Relaxed structures from a DFT study of W substituting for Rh at the Σ5 (310)[001] symmetric tilt grain boundary in CsCl-type RhAl

They can include metastable forms and reference structures, such as a clean host or a free molecule. Learned potentials proposed many of the starting structures, and made any amorphous part.

A slab (Al78Rh77W), relaxed in r2SCAN with the first 24 atoms held:
156
Lattice="8.9356 0 0 0 9.419 0 0 0 38.47" pbc="T T F"
Al 1.491 3.22 15.878
Al 4.47 3.22 15.878
Al 7.448 3.22 15.878
Rh 0.002 1.298 16.538
Rh 2.98 1.298 16.538
Rh 5.959 1.298 16.538
Al 1.491 6.065 16.52
Al 4.47 6.065 16.52
Al 7.448 6.065 16.52
Rh 0.002 4.334 17.822
Rh 2.98 4.334 17.822
Rh 5.959 4.334 17.822
Al 1.491 8.882 17.813
Al 4.47 8.882 17.813
Al 7.448 8.882 17.813
Rh 0.002 1.294 19.109
Rh 2.98 1.294 19.109
Rh 5.959 1.294 19.109
Al 1.491 6.041 19.126
Al 4.47 6.041 19.126
Al 7.448 6.041 19.126
Al 1.491 3.213 19.758
Al 4.47 3.213 19.758
Al 7.448 3.213 19.758
Al 7.461 3.16 6.45
Al 1.479 3.16 6.451
Al 4.47 3.185 6.526
Rh 0.001 1.377 7.348
Rh 2.971 1.377 7.346
Rh 5.968 1.377 7.344
W 0.002 4.633 8.079
Al 1.476 8.873 8.095
Al 4.47 8.89 8.107
Al 7.463 8.873 8.094
Rh 2.928 4.225 8.204
Rh 6.012 4.225 8.205
Al 1.472 2.38 9.106
Al 4.47 2.363 9.116
Al 7.467 2.38 9.106
Rh 0.002 6.997 9.06
Rh 2.975 7.101 9.122
Rh 5.964 7.1 9.122
Al 4.469 5.21 9.951
Rh 0.002 0.465 10.092
Rh 2.976 0.473 10.083
Rh 5.963 0.472 10.082
Al 1.56 5.213 10.096
Al 7.38 5.213 10.096
Al 1.493 7.978 10.937
Al 4.47 7.976 10.938
Al 7.446 7.978 10.936
Rh 0.002 3.32 10.968
Rh 2.994 3.29 11.013
Rh 5.946 3.29 11.013
Al 1.488 1.408 11.935
Al 4.469 1.391 11.941
Al 7.451 1.408 11.934
Rh 0.002 6.114 11.98
Rh 2.994 6.096 11.995
Rh 5.945 6.095 11.995
Al 1.491 4.197 12.873
Al 4.47 4.193 12.882
Al 7.448 4.197 12.873
Rh 0.001 8.921 12.861
Rh 2.98 8.917 12.861
Rh 5.959 8.917 12.861
Rh 0.001 2.345 13.802
Rh 2.979 2.338 13.818
Rh 5.959 2.338 13.818
Al 1.492 7.049 13.84
Al 7.448 7.049 13.84
Al 4.47 7.053 13.853
Al 1.49 0.436 14.751
Al 4.469 0.436 14.753
Al 7.449 0.436 14.751
Rh 0.002 5.09 14.778
Rh 2.98 5.088 14.786
Rh 5.959 5.088 14.786
Rh 0.002 7.951 15.737
Rh 2.979 7.952 15.74
Rh 5.961 7.952 15.74
Rh 0.001 7.935 19.902
Rh 2.98 7.935 19.902
Rh 5.958 7.935 19.903
Al 1.491 0.422 20.874
Al 4.469 0.422 20.874
Al 7.448 0.422 20.874
Rh 0.001 5.08 20.887
Rh 2.98 5.08 20.887
Rh 5.959 5.08 20.887
Rh 0.002 2.324 21.838
Rh 2.98 2.324 21.838
Rh 5.959 2.324 21.838
Al 1.491 7.029 21.795
Al 4.47 7.029 21.795
Al 7.448 7.029 21.795
Al 1.491 4.176 22.772
Al 4.47 4.176 22.772
Al 7.448 4.176 22.772
Rh 0.002 8.91 22.781
Rh 2.981 8.911 22.781
Rh 5.959 8.911 22.781
Al 1.491 1.392 23.69
Al 4.47 1.392 23.69
Al 7.448 1.392 23.69
Rh 0.002 6.086 23.698
Rh 2.981 6.086 23.698
Rh 5.959 6.086 23.698
Al 1.492 7.978 24.649
Al 4.47 7.978 24.649
Al 7.448 7.978 24.649
Rh 0.002 3.263 24.662
Rh 2.981 3.263 24.662
Rh 5.959 3.263 24.662
Rh 0.002 0.461 25.596
Rh 2.981 0.461 25.596
Rh 5.959 0.461 25.596
Al 1.491 5.154 25.598
Al 4.47 5.154 25.598
Al 7.448 5.154 25.598
Rh 0.002 7.051 26.518
Rh 2.981 7.051 26.519
Rh 5.959 7.051 26.519
Al 1.492 2.332 26.576
Al 4.47 2.332 26.576
Al 7.449 2.332 26.576
Rh 0.002 4.206 27.451
Rh 2.981 4.206 27.451
Rh 5.959 4.206 27.451
Al 1.492 8.971 27.481
Al 4.47 8.971 27.481
Al 7.448 8.971 27.481
Al 1.491 6.106 28.411
Al 4.47 6.106 28.411
Al 7.448 6.106 28.411
Rh 0.003 1.45 28.512
Rh 2.981 1.45 28.512
Rh 5.96 1.45 28.512
Rh 0.002 8.021 29.274
Rh 2.981 8.021 29.274
Rh 5.959 8.021 29.274
Al 1.491 3.33 29.483
Al 4.47 3.33 29.483
Al 7.448 3.33 29.483
Rh 0.002 5.224 30.193
Rh 2.98 5.224 30.193
Rh 5.959 5.224 30.193
Al 1.492 0.414 30.344
Al 4.47 0.414 30.344
Al 7.449 0.414 30.344
Al 1.491 6.963 31.217
Al 4.47 6.963 31.217
Al 7.448 6.963 31.217
Rh 0.002 8.769 31.982
Rh 2.981 8.769 31.982
Rh 5.96 8.769 31.982

A slab (Al78Rh77W), relaxed in r2SCAN with the first 24 atoms held:
156
Lattice="8.9356 0 0 0 9.419 0 0 0 38.47" pbc="T T F"
Al 1.491 3.22 15.878
Al 4.47 3.22 15.878
Al 7.448 3.22 15.878
Rh 0.002 1.298 16.538
Rh 2.98 1.298 16.538
Rh 5.959 1.298 16.538
Al 1.491 6.065 16.52
Al 4.47 6.065 16.52
Al 7.448 6.065 16.52
Rh 0.002 4.334 17.822
Rh 2.98 4.334 17.822
Rh 5.959 4.334 17.822
Al 1.491 8.882 17.813
Al 4.47 8.882 17.813
Al 7.448 8.882 17.813
Rh 0.002 1.294 19.109
Rh 2.98 1.294 19.109
Rh 5.959 1.294 19.109
Al 1.491 6.041 19.126
Al 4.47 6.041 19.126
Al 7.448 6.041 19.126
Al 1.491 3.213 19.758
Al 4.47 3.213 19.758
Al 7.448 3.213 19.758
Al 1.492 3.181 6.508
Al 4.471 3.181 6.508
Al 7.449 3.181 6.508
Rh 0.002 1.371 7.343
Rh 2.981 1.371 7.343
Rh 5.959 1.371 7.343
Al 1.491 8.886 8.114
Al 4.47 8.886 8.114
Al 7.448 8.886 8.114
Rh 0.003 4.234 8.2
Rh 2.981 4.234 8.2
Rh 5.96 4.234 8.2
Al 1.491 2.371 9.123
Al 4.47 2.371 9.123
Al 7.448 2.371 9.123
Rh 0.001 7.107 9.135
Rh 2.98 7.107 9.135
Rh 5.958 7.107 9.135
Al 1.491 5.224 9.983
Al 4.47 5.224 9.983
Al 7.448 5.224 9.983
Rh 0.002 0.48 10.09
Rh 2.98 0.48 10.09
Rh 5.959 0.48 10.09
Al 1.491 7.979 10.947
Al 4.47 7.979 10.947
Al 7.448 7.979 10.947
Rh 0.002 3.308 11.011
Rh 2.981 3.308 11.011
Rh 5.959 3.308 11.011
Al 1.491 1.41 11.94
Al 4.47 1.411 11.94
Al 7.448 1.41 11.94
Rh 0.002 6.094 11.978
Rh 2.98 6.094 11.978
Rh 5.959 6.094 11.978
Al 1.491 4.202 12.873
Al 4.47 4.202 12.873
Al 7.448 4.202 12.873
Rh 0.002 8.92 12.862
Rh 2.98 8.92 12.862
Rh 5.959 8.92 12.862
Rh 0.002 2.342 13.82
Rh 2.98 2.342 13.82
Rh 5.959 2.342 13.82
Al 1.491 7.046 13.834
Al 4.47 7.046 13.834
Al 7.448 7.046 13.834
Al 1.491 0.435 14.751
Al 4.469 0.436 14.751
Al 7.448 0.435 14.751
Rh 0.002 5.089 14.783
Rh 2.98 5.089 14.783
Rh 5.959 5.089 14.783
Rh 0.002 7.951 15.737
Rh 2.981 7.95 15.736
Rh 5.959 7.95 15.736
Rh 0.001 7.935 19.902
Rh 2.98 7.935 19.904
Rh 5.958 7.935 19.904
Al 1.491 0.421 20.875
Al 4.469 0.421 20.876
Al 7.448 0.422 20.875
Rh 0.002 5.08 20.886
Rh 2.98 5.08 20.887
Rh 5.959 5.08 20.887
Rh 0.001 2.323 21.839
Rh 2.98 2.323 21.836
Rh 5.958 2.322 21.836
Al 1.491 7.03 21.796
Al 4.47 7.03 21.797
Al 7.448 7.03 21.796
Al 1.491 4.176 22.77
Al 4.47 4.177 22.77
Al 7.449 4.176 22.77
Rh 0.002 8.908 22.782
Rh 2.979 8.91 22.783
Rh 5.96 8.91 22.783
Al 1.49 1.39 23.693
Al 4.47 1.389 23.692
Al 7.449 1.39 23.693
Rh 0.002 6.088 23.702
Rh 2.979 6.089 23.699
Rh 5.961 6.089 23.7
Rh 0.002 3.268 24.662
Rh 2.979 3.264 24.653
Rh 5.961 3.264 24.652
Al 1.486 7.978 24.66
Al 4.47 7.979 24.654
Al 7.454 7.978 24.66
Rh 0.002 0.461 25.596
Rh 2.977 0.455 25.598
Rh 5.962 0.456 25.598
Al 1.488 5.16 25.6
Al 4.47 5.16 25.59
Al 7.451 5.161 25.6
Al 4.47 2.333 26.546
Rh 2.979 7.05 26.521
Rh 5.96 7.051 26.521
Al 1.487 2.331 26.57
Al 7.453 2.331 26.57
Rh 0.002 7.056 26.56
Rh 2.985 4.205 27.434
Rh 5.955 4.205 27.434
Rh 0.002 4.205 27.454
Al 1.483 8.977 27.507
Al 4.47 8.953 27.491
Al 7.457 8.977 27.507
Al 1.503 6.087 28.437
Al 4.47 6.117 28.406
Al 7.437 6.086 28.436
Rh 0.003 1.468 28.521
Rh 2.999 1.452 28.482
Rh 5.942 1.452 28.483
Rh 2.966 8.003 29.281
Rh 5.975 8.003 29.281
Al 1.509 3.34 29.442
Al 7.431 3.34 29.443
Al 4.47 3.292 29.466
W 0.002 8.045 29.591
Rh 0.002 5.187 30.225
Rh 3.018 5.174 30.185
Rh 5.922 5.174 30.186
Al 4.47 0.37 30.338
Al 1.623 0.569 30.364
Al 7.318 0.569 30.365
Al 4.47 6.949 31.224
Al 1.629 6.762 31.398
Al 7.312 6.761 31.399
Rh 0.002 8.665 31.847
Rh 2.968 8.753 31.998
Rh 5.973 8.753 31.998

A slab (Al78Rh77W), relaxed in r2SCAN with the first 24 atoms held:
156
Lattice="8.9356 0 0 0 9.419 0 0 0 38.47" pbc="T T F"
Al 1.491 3.22 15.878
Al 4.47 3.22 15.878
Al 7.448 3.22 15.878
Rh 0.002 1.298 16.538
Rh 2.98 1.298 16.538
Rh 5.959 1.298 16.538
Al 1.491 6.065 16.52
Al 4.47 6.065 16.52
Al 7.448 6.065 16.52
Rh 0.002 4.334 17.822
Rh 2.98 4.334 17.822
Rh 5.959 4.334 17.822
Al 1.491 8.882 17.813
Al 4.47 8.882 17.813
Al 7.448 8.882 17.813
Rh 0.002 1.294 19.109
Rh 2.98 1.294 19.109
Rh 5.959 1.294 19.109
Al 1.491 6.041 19.126
Al 4.47 6.041 19.126
Al 7.448 6.041 19.126
Al 1.491 3.213 19.758
Al 4.47 3.213 19.758
Al 7.448 3.213 19.758
Al 1.492 3.184 6.507
Al 4.47 3.184 6.507
Al 7.449 3.184 6.507
Rh 0.002 1.374 7.342
Rh 2.981 1.374 7.342
Rh 5.959 1.374 7.342
Al 1.491 8.889 8.114
Al 4.47 8.889 8.114
Al 7.448 8.889 8.114
Rh 0.003 4.237 8.2
Rh 2.981 4.236 8.2
Rh 5.96 4.236 8.2
Al 1.491 2.373 9.122
Al 4.47 2.373 9.122
Al 7.448 2.373 9.122
Rh 0.001 7.109 9.134
Rh 2.979 7.109 9.134
Rh 5.958 7.109 9.134
Al 1.491 5.227 9.982
Al 4.47 5.227 9.982
Al 7.448 5.227 9.982
Rh 0.002 0.483 10.089
Rh 2.98 0.483 10.089
Rh 5.959 0.483 10.089
Al 1.491 7.981 10.946
Al 4.469 7.981 10.946
Al 7.448 7.981 10.946
Rh 0.002 3.31 11.01
Rh 2.981 3.31 11.01
Rh 5.959 3.31 11.01
Al 1.491 1.412 11.94
Al 4.469 1.412 11.94
Al 7.448 1.412 11.94
Rh 0.002 6.096 11.978
Rh 2.98 6.096 11.978
Rh 5.959 6.096 11.978
Al 1.491 4.203 12.873
Al 4.47 4.203 12.873
Al 7.448 4.203 12.872
Rh 0.002 8.922 12.862
Rh 2.98 8.922 12.862
Rh 5.959 8.922 12.862
Rh 0.002 2.344 13.82
Rh 2.98 2.344 13.82
Rh 5.958 2.344 13.82
Al 1.491 7.047 13.834
Al 4.469 7.047 13.834
Al 7.448 7.048 13.834
Al 1.491 0.436 14.751
Al 4.469 0.436 14.751
Al 7.448 0.436 14.751
Rh 0.002 5.09 14.783
Rh 2.98 5.09 14.783
Rh 5.959 5.09 14.782
Rh 0.002 7.951 15.736
Rh 2.981 7.951 15.736
Rh 5.959 7.951 15.736
Rh 0.001 7.934 19.902
Rh 2.98 7.934 19.903
Rh 5.958 7.935 19.904
Al 1.491 0.421 20.874
Al 4.469 0.422 20.874
Al 7.448 0.421 20.874
Rh 0.001 5.079 20.885
Rh 2.98 5.079 20.886
Rh 5.958 5.079 20.887
Rh 0.001 2.324 21.839
Rh 2.98 2.323 21.838
Rh 5.958 2.323 21.838
Al 1.491 7.028 21.795
Al 4.469 7.027 21.796
Al 7.448 7.028 21.795
Al 1.49 4.175 22.773
Al 4.469 4.175 22.773
Al 7.449 4.175 22.773
Rh 0.002 8.908 22.777
Rh 2.981 8.909 22.78
Rh 5.958 8.909 22.78
Al 1.49 1.391 23.691
Al 4.469 1.391 23.692
Al 7.448 1.39 23.691
Rh 0.002 6.086 23.696
Rh 2.98 6.085 23.699
Rh 5.959 6.085 23.699
Al 1.492 7.979 24.648
Al 7.447 7.979 24.647
Rh 0.002 3.266 24.666
Rh 2.98 3.264 24.663
Rh 5.959 3.264 24.663
Al 4.469 7.976 24.65
Rh 0.002 0.462 25.586
Rh 2.98 0.458 25.593
Rh 5.958 0.458 25.594
Al 1.488 5.151 25.605
Al 4.47 5.153 25.602
Al 7.451 5.151 25.605
Rh 2.979 7.046 26.522
Rh 5.959 7.047 26.521
Rh 0.002 7.056 26.505
Al 1.49 2.334 26.574
Al 4.47 2.332 26.572
Al 7.449 2.334 26.574
Rh 0.002 4.209 27.469
Rh 2.987 4.205 27.458
Rh 5.952 4.206 27.458
Al 1.487 8.961 27.483
Al 4.469 8.959 27.476
Al 7.452 8.961 27.483
Al 1.478 6.104 28.409
Al 4.469 6.096 28.435
Al 7.46 6.105 28.408
Rh 0.002 1.417 28.485
Rh 2.985 1.442 28.498
Rh 5.954 1.442 28.498
Rh 0.002 7.99 29.281
Rh 2.984 8.018 29.281
Rh 5.954 8.017 29.281
Al 1.496 3.276 29.472
Al 7.442 3.275 29.471
Al 4.47 3.37 29.493
Rh 2.92 5.235 30.21
Rh 6.02 5.236 30.209
Al 1.476 0.42 30.343
Al 4.47 0.431 30.308
Al 7.463 0.419 30.342
W -0.001 5.156 30.427
Al 4.469 6.957 31.21
Al 1.524 7.041 31.299
Al 7.415 7.043 31.298
Rh 0.002 8.835 32.005
Rh 3.016 8.831 31.984
Rh 5.922 8.832 31.984

A slab (Al78Rh77W), relaxed in r2SCAN with the first 24 atoms held:
156
Lattice="8.9356 0 0 0 9.419 0 0 0 38.47" pbc="T T F"
Al 1.491 3.22 15.878
Al 4.47 3.22 15.878
Al 7.448 3.22 15.878
Rh 0.002 1.298 16.538
Rh 2.98 1.298 16.538
Rh 5.959 1.298 16.538
Al 1.491 6.065 16.52
Al 4.47 6.065 16.52
Al 7.448 6.065 16.52
Rh 0.002 4.334 17.822
Rh 2.98 4.334 17.822
Rh 5.959 4.334 17.822
Al 1.491 8.882 17.813
Al 4.47 8.882 17.813
Al 7.448 8.882 17.813
Rh 0.002 1.294 19.109
Rh 2.98 1.294 19.109
Rh 5.959 1.294 19.109
Al 1.491 6.041 19.126
Al 4.47 6.041 19.126
Al 7.448 6.041 19.126
Al 1.491 3.213 19.758
Al 4.47 3.213 19.758
Al 7.448 3.213 19.758
Al 7.448 3.219 6.371
Al 1.544 3.204 6.469
Al 4.418 3.204 6.47
Rh 2.981 1.377 7.317
Rh 0.008 1.483 7.318
Rh 5.953 1.482 7.317
W 7.448 6.109 7.324
Al 7.449 8.982 7.975
Rh 0.001 4.338 8.124
Rh 5.96 4.337 8.126
Al 1.492 8.918 8.062
Al 4.469 8.918 8.061
Rh 2.981 4.24 8.205
Rh 5.978 7.102 9.04
Rh 8.919 7.101 9.041
Al 1.528 2.342 9.123
Al 4.434 2.342 9.123
Al 7.448 2.369 9.101
Rh 2.981 7.134 9.133
Rh 0.001 0.446 10.047
Rh 5.959 0.445 10.047
Al 1.512 5.234 10.004
Al 4.449 5.234 10.004
Rh 2.98 0.478 10.082
Al 7.448 5.188 10.091
Rh 0.01 3.299 10.966
Rh 2.981 3.308 11.008
Rh 5.952 3.298 10.966
Al 1.522 7.994 10.977
Al 4.439 7.993 10.977
Al 7.448 7.989 10.96
Al 1.489 1.403 11.937
Al 4.471 1.403 11.936
Al 7.448 1.402 11.922
Rh 0.011 6.108 11.95
Rh 2.981 6.092 11.985
Rh 5.95 6.107 11.951
Al 1.489 4.195 12.877
Al 4.472 4.195 12.878
Al 7.448 4.194 12.871
Rh 0.001 8.922 12.852
Rh 2.98 8.924 12.874
Rh 5.959 8.922 12.851
Rh 2.98 2.337 13.812
Rh 5.961 2.337 13.802
Rh 8.934 2.337 13.801
Al 1.491 7.046 13.847
Al 4.47 7.046 13.847
Al 7.448 7.045 13.836
Al 1.488 0.437 14.759
Al 4.473 0.437 14.759
Al 7.448 0.436 14.755
Rh 0.001 5.091 14.768
Rh 2.981 5.089 14.781
Rh 5.96 5.09 14.768
Rh 0.001 7.95 15.731
Rh 2.981 7.95 15.742
Rh 5.96 7.949 15.731
Rh 0.001 7.935 19.903
Rh 2.979 7.935 19.901
Rh 5.959 7.935 19.903
Al 1.491 0.421 20.874
Al 4.47 0.421 20.875
Al 7.448 0.421 20.874
Rh 0.001 5.082 20.89
Rh 2.98 5.08 20.886
Rh 5.959 5.08 20.887
Rh 0.002 2.322 21.831
Rh 2.98 2.324 21.838
Rh 5.958 2.324 21.838
Al 1.49 7.03 21.796
Al 4.47 7.03 21.794
Al 7.449 7.03 21.796
Al 1.491 4.175 22.771
Al 4.47 4.177 22.772
Al 7.449 4.175 22.771
Rh 0.002 8.912 22.788
Rh 2.98 8.909 22.781
Rh 5.96 8.91 22.782
Al 1.491 1.391 23.689
Al 4.47 1.392 23.691
Al 7.449 1.392 23.69
Rh 0.002 6.088 23.703
Rh 2.98 6.088 23.695
Rh 5.96 6.088 23.696
Rh 0.002 3.256 24.652
Rh 2.981 3.265 24.663
Rh 5.96 3.266 24.663
Al 1.489 7.977 24.656
Al 4.47 7.977 24.655
Al 7.451 7.978 24.656
Rh 0.002 0.463 25.616
Rh 2.978 0.462 25.591
Rh 5.961 0.462 25.592
Al 1.49 5.157 25.594
Al 4.47 5.163 25.59
Al 7.45 5.157 25.594
Rh 0.002 7.048 26.532
Rh 2.974 7.05 26.52
Rh 5.966 7.051 26.52
Al 1.49 2.333 26.578
Al 4.47 2.333 26.575
Al 7.45 2.333 26.577
Rh 2.982 4.213 27.445
Rh 5.957 4.213 27.445
Rh 0.002 4.228 27.454
Al 1.49 8.98 27.485
Al 4.47 8.97 27.473
Al 7.45 8.98 27.486
Al 4.47 6.116 28.388
Rh 2.988 1.44 28.502
Rh 5.953 1.44 28.502
Al 1.451 6.073 28.465
Al 7.488 6.072 28.465
Rh 0.002 1.522 28.577
Rh 0.003 8.004 29.258
Rh 2.978 8.013 29.266
Rh 5.962 8.013 29.266
Al 1.526 3.388 29.424
Al 7.414 3.388 29.423
Al 4.47 3.296 29.507
Rh 3.002 5.22 30.173
Rh 5.937 5.22 30.174
Al 1.492 0.414 30.35
Al 7.449 0.414 30.35
Al 4.47 0.401 30.356
Al 1.518 6.935 31.136
Al 7.423 6.935 31.136
Al 4.469 6.956 31.238
Rh 0.002 8.661 31.965
Rh 2.966 8.748 31.98
Rh 5.974 8.748 31.979

A slab (Al78Rh77W, net moment 1.3 μB), relaxed in r2SCAN with the first 24 atoms held:
156
Lattice="8.9356 0 0 0 9.419 0 0 0 38.47" pbc="T T F"
Al 1.491 3.22 15.878
Al 4.47 3.22 15.878
Al 7.448 3.22 15.878
Rh 0.002 1.298 16.538
Rh 2.98 1.298 16.538
Rh 5.959 1.298 16.538
Al 1.491 6.065 16.52
Al 4.47 6.065 16.52
Al 7.448 6.065 16.52
Rh 0.002 4.334 17.822
Rh 2.98 4.334 17.822
Rh 5.959 4.334 17.822
Al 1.491 8.882 17.813
Al 4.47 8.882 17.813
Al 7.448 8.882 17.813
Rh 0.002 1.294 19.109
Rh 2.98 1.294 19.109
Rh 5.959 1.294 19.109
Al 1.491 6.041 19.126
Al 4.47 6.041 19.126
Al 7.448 6.041 19.126
Al 1.491 3.213 19.758
Al 4.47 3.213 19.758
Al 7.448 3.213 19.758
Al 1.492 3.184 6.507
Al 4.47 3.184 6.507
Al 7.449 3.184 6.507
Rh 0.002 1.374 7.342
Rh 2.981 1.374 7.342
Rh 5.959 1.374 7.342
Al 1.491 8.89 8.114
Al 4.47 8.89 8.114
Al 7.448 8.89 8.114
Rh 0.003 4.237 8.2
Rh 2.981 4.237 8.2
Rh 5.96 4.237 8.2
Al 1.491 2.374 9.122
Al 4.47 2.374 9.122
Al 7.448 2.374 9.122
Rh 0.001 7.11 9.134
Rh 2.979 7.11 9.134
Rh 5.958 7.11 9.134
Al 1.491 5.227 9.983
Al 4.47 5.227 9.983
Al 7.448 5.227 9.983
Rh 0.002 0.483 10.089
Rh 2.98 0.483 10.089
Rh 5.959 0.483 10.089
Al 1.491 7.981 10.946
Al 4.469 7.981 10.946
Al 7.448 7.981 10.946
Rh 0.002 3.311 11.01
Rh 2.981 3.311 11.01
Rh 5.959 3.311 11.01
Al 1.491 1.413 11.94
Al 4.469 1.412 11.94
Al 7.448 1.413 11.94
Rh 0.002 6.096 11.978
Rh 2.98 6.096 11.978
Rh 5.959 6.096 11.978
Al 1.491 4.203 12.873
Al 4.47 4.203 12.873
Al 7.448 4.203 12.873
Rh 0.002 8.922 12.862
Rh 2.98 8.922 12.862
Rh 5.959 8.922 12.862
Rh 0.001 2.344 13.82
Rh 2.98 2.344 13.82
Rh 5.958 2.344 13.82
Al 1.491 7.048 13.834
Al 4.469 7.048 13.834
Al 7.448 7.048 13.834
Al 1.491 0.436 14.751
Al 4.469 0.436 14.751
Al 7.448 0.436 14.751
Rh 0.002 5.09 14.783
Rh 2.98 5.09 14.783
Rh 5.959 5.09 14.783
Rh 0.002 7.951 15.736
Rh 2.981 7.951 15.736
Rh 5.959 7.951 15.736
Rh 0.001 7.934 19.902
Rh 2.98 7.934 19.903
Rh 5.958 7.935 19.903
Al 1.491 0.421 20.874
Al 4.469 0.421 20.874
Al 7.448 0.421 20.874
Rh 0.001 5.079 20.886
Rh 2.98 5.079 20.886
Rh 5.959 5.079 20.886
Rh 0.001 2.324 21.838
Rh 2.98 2.323 21.838
Rh 5.958 2.323 21.838
Al 1.491 7.028 21.795
Al 4.469 7.027 21.796
Al 7.448 7.028 21.795
Al 1.49 4.175 22.772
Al 4.47 4.176 22.772
Al 7.449 4.175 22.772
Rh 0.002 8.908 22.777
Rh 2.981 8.909 22.78
Rh 5.958 8.909 22.78
Al 1.49 1.39 23.69
Al 4.47 1.39 23.691
Al 7.448 1.39 23.69
Rh 0.002 6.085 23.696
Rh 2.98 6.085 23.699
Rh 5.959 6.084 23.699
Al 1.492 7.978 24.648
Al 4.47 7.976 24.649
Al 7.447 7.978 24.647
Rh 0.002 3.266 24.665
Rh 2.98 3.264 24.662
Rh 5.959 3.264 24.662
Rh 0.002 0.461 25.585
Rh 2.98 0.458 25.593
Rh 5.959 0.458 25.593
Al 1.487 5.151 25.604
Al 4.47 5.154 25.601
Al 7.452 5.151 25.604
Rh 2.98 7.047 26.52
Rh 5.959 7.047 26.52
Rh 0.002 7.055 26.508
Al 1.489 2.335 26.573
Al 4.47 2.332 26.57
Al 7.45 2.335 26.573
Rh 0.002 4.212 27.472
Rh 2.987 4.205 27.457
Rh 5.953 4.206 27.456
Al 1.485 8.962 27.482
Al 4.47 8.958 27.473
Al 7.454 8.962 27.482
Al 1.483 6.107 28.408
Al 4.47 6.096 28.434
Al 7.456 6.107 28.407
Rh 0.002 1.419 28.485
Rh 2.985 1.441 28.494
Rh 5.954 1.44 28.494
Rh 0.002 7.993 29.285
Rh 2.986 8.02 29.279
Rh 5.954 8.02 29.279
Al 1.504 3.273 29.468
Al 7.435 3.272 29.466
Al 4.47 3.369 29.487
Rh 2.924 5.237 30.21
Rh 6.016 5.237 30.21
Al 1.479 0.422 30.342
Al 4.47 0.435 30.307
Al 7.461 0.422 30.342
W 0.001 5.155 30.424
Al 4.47 6.965 31.211
Al 1.534 7.05 31.294
Al 7.405 7.052 31.293
Rh 0.003 8.832 32.002
Rh 3.018 8.839 31.985
Rh 5.922 8.839 31.985
